Relaxed structures: C2/m Al2O3(100) on P63/mmc CuAlO2(10-10)

2 cells of Al2O3(100) on 1 of CuAlO2(10-10), with [010] along [1-210]; the film is strained by +0.7% and −2.4% in the plane and +0.9% along its normal. The learned potential PET-MAD placed the film on the substrate, for up to three pairs of terminations. DFT then relaxed up to 6 Å on each side of the interface, with the rest of the substrate held and the rest of the film rigid, and the same atoms of each slab alone.

The interface (48 Al, 16 Cu and 80 O atoms), relaxed in r2SCAN+rVV10:
144
Lattice="2.8335 0 0 0 11.297 0 0 0 56" pbc="T T F"
O 0 0.961 7.383
Cu 0 2.819 7.354
O 2.831 4.678 7.384
Al 1.416 0.203 8.201
Al 1.415 5.437 8.2
O 2.831 6.596 8.911
O 2.833 10.343 8.913
Cu 2.831 8.469 9.011
O 1.417 0.965 9.889
Cu 1.416 2.822 9.887
O 1.416 4.679 9.889
Al 2.833 5.67 10.647
Al 2.833 11.273 10.648
O 1.416 6.624 11.46
Cu 1.418 8.472 11.452
O 1.417 10.319 11.461
O 0 0.956 12.293
Cu 0.001 2.824 12.29
O 2.833 4.691 12.292
Al 1.417 0 13.11
Al 1.417 5.649 13.11
O 0 6.611 13.928
Cu 0 8.473 13.928
O 0 10.334 13.928
O 1.417 0.963 14.746
Cu 1.417 2.824 14.746
O 1.417 4.686 14.746
Al 0 0 15.564
Al 0 5.649 15.564
O 1.417 6.611 16.382
Cu 1.417 8.473 16.382
O 1.417 10.334 16.382
O 0 0.963 17.2
Cu 0 2.824 17.2
O 0 4.686 17.2
Al 1.417 0 18.017
Al 1.417 5.649 18.017
O 0 6.611 18.835
Cu 0 8.473 18.835
O 0 10.334 18.835
O 1.417 0.963 19.653
Cu 1.417 2.824 19.653
O 1.417 4.686 19.653
Al 0 0 20.471
Al 0 5.649 20.471
O 1.417 6.594 21.308
Cu 1.417 8.463 21.255
O 1.417 10.332 21.256
O 0 0.978 22.11
Cu 0 2.815 22.119
O 0 4.657 22.131
Al 1.417 0 22.918
Al 1.417 5.59 22.973
Cu 0 8.431 23.47
O 2.833 10.327 23.613
O 0 6.533 23.762
Cu 1.417 2.76 24.593
O 1.416 0.904 24.7
O 1.417 4.621 24.728
Cu 1.417 8.275 25.436
Al 2.833 11.092 25.378
Al 0 5.656 25.504
O 1.416 10.043 25.827
O 1.417 6.634 26.234
O 0.001 5.025 27.356
O 0 11.156 27.446
O 0.001 2.682 27.527
O 0 8.59 27.672
Al 1.417 9.77 27.679
Al 1.417 3.865 27.763
Al 2.833 6.848 28.088
Al 0 1.231 28.489
O 1.416 6.728 29.187
O 1.417 1.253 29.483
O 1.417 9.893 29.522
O 1.417 4.026 29.553
Al 0 9.732 30.505
Al 0 4.044 30.569
Al 1.417 6.931 31.099
O 0 8.12 31.181
Al 1.417 1.315 31.32
O 0 2.512 31.393
O 0 5.607 31.4
O 0 11.256 31.466
O 1.416 1.155 33.202
O 1.416 6.804 33.202
O 1.417 4.242 33.333
O 1.417 9.891 33.333
Al 0 5.442 33.381
Al 0 11.09 33.381
Al 1.415 2.683 34.14
Al 1.415 8.332 34.14
O 2.832 2.629 35.153
O 2.833 5.569 35.242
O 2.832 8.277 35.153
O 2.833 11.217 35.242
Al 1.416 5.515 36.255
Al 1.416 11.164 36.255
Al 2.832 2.756 37.015
Al 2.832 8.404 37.015
O 1.416 3.954 37.059
O 1.416 9.603 37.059
O 1.416 1.394 37.194
O 1.416 7.043 37.194
O 2.833 2.59 38.953
O 2.833 8.239 38.953
O 2.833 0.029 39.084
Al 1.417 1.228 39.132
O 2.833 5.677 39.084
Al 1.417 6.877 39.132
Al 2.832 4.119 39.891
Al 2.832 9.767 39.891
O 1.415 4.064 40.904
O 1.415 9.712 40.904
O 1.416 1.355 40.993
O 1.416 7.004 40.993
Al 2.833 1.302 42.005
Al 2.833 6.95 42.005
Al 1.416 4.191 42.765
O 2.833 5.389 42.81
Al 1.416 9.839 42.765
O 2.833 11.038 42.81
O 2.833 2.829 42.945
O 2.833 8.478 42.945
O 1.415 4.024 44.698
O 1.415 9.673 44.698
O 1.416 1.485 44.802
O 1.416 7.134 44.802
Al 2.833 2.674 44.904
Al 2.833 8.323 44.904
Al 1.415 5.574 45.583
Al 1.415 11.222 45.583
O 2.832 5.534 46.582
O 2.832 11.183 46.582
O 2.833 2.765 46.787
O 2.833 8.414 46.787
Al 1.416 2.748 47.83
Al 1.416 8.396 47.83
Al 2.832 5.562 48.4
Al 2.832 11.21 48.4
O 1.415 1.149 48.642
O 1.415 6.798 48.642
O 1.414 4.335 48.667
O 1.414 9.983 48.667

The strained slab of C2/m Al2O3(100) alone (32 Al and 48 O atoms), relaxed in r2SCAN+rVV10:
80
Lattice="2.8335 0 0 0 11.297 0 0 0 34.56" pbc="T T F"
O 2.832 2.837 6.711
O 2.833 5.305 6.685
O 2.832 8.486 6.711
O 2.833 10.954 6.685
Al 1.416 4.075 6.947
Al 1.416 9.724 6.947
Al 2.832 1.241 7.521
Al 2.832 6.889 7.521
O 1.416 1.224 8.562
O 1.416 6.872 8.562
O 1.416 4.103 8.766
O 1.416 9.752 8.765
Al 2.832 4.065 9.764
Al 2.832 9.713 9.764
Al 1.416 1.315 10.447
Al 1.416 6.963 10.447
O 2.833 2.502 10.537
O 2.833 8.151 10.536
O 2.833 5.616 10.646
O 2.833 11.265 10.646
O 1.417 1.159 12.408
O 1.417 6.808 12.408
O 1.417 4.247 12.539
O 1.417 9.895 12.539
Al 0.001 5.446 12.587
Al 0.001 11.094 12.587
Al 1.416 2.688 13.346
Al 1.416 8.336 13.346
O 2.833 2.633 14.359
O 0 5.573 14.448
O 2.833 8.281 14.359
O 0 11.221 14.448
Al 1.417 5.519 15.461
Al 1.417 11.168 15.461
Al 2.833 2.76 16.221
Al 2.833 8.408 16.221
O 1.417 3.958 16.265
O 1.417 9.607 16.265
O 1.417 1.399 16.401
O 1.417 7.047 16.401
O 0 2.594 18.159
O 0 8.243 18.159
O 0 0.033 18.29
Al 1.417 1.232 18.338
O 0 5.682 18.29
Al 1.417 6.881 18.338
Al 2.833 4.123 19.097
Al 2.833 9.771 19.097
O 1.416 4.068 20.11
O 1.416 9.716 20.11
O 1.417 1.359 20.199
O 1.417 7.008 20.199
Al 0 1.306 21.212
Al 0 6.954 21.212
Al 1.416 4.195 21.971
O 0 5.393 22.016
Al 1.416 9.843 21.971
O 0 11.042 22.016
O 0 2.833 22.151
O 0 8.482 22.151
O 1.416 4.029 23.904
O 1.416 9.677 23.904
O 1.417 1.49 24.009
O 1.417 7.138 24.009
Al 0 2.678 24.11
Al 0 8.327 24.11
Al 1.416 5.578 24.789
Al 1.416 11.226 24.789
O 2.833 5.538 25.788
O 2.833 11.187 25.788
O 0 2.769 25.993
O 0 8.418 25.993
Al 1.417 2.752 27.037
Al 1.417 8.4 27.037
Al 2.833 5.566 27.606
Al 2.833 11.214 27.606
O 1.416 1.153 27.848
O 1.416 6.802 27.848
O 1.415 4.339 27.874
O 1.415 9.987 27.874
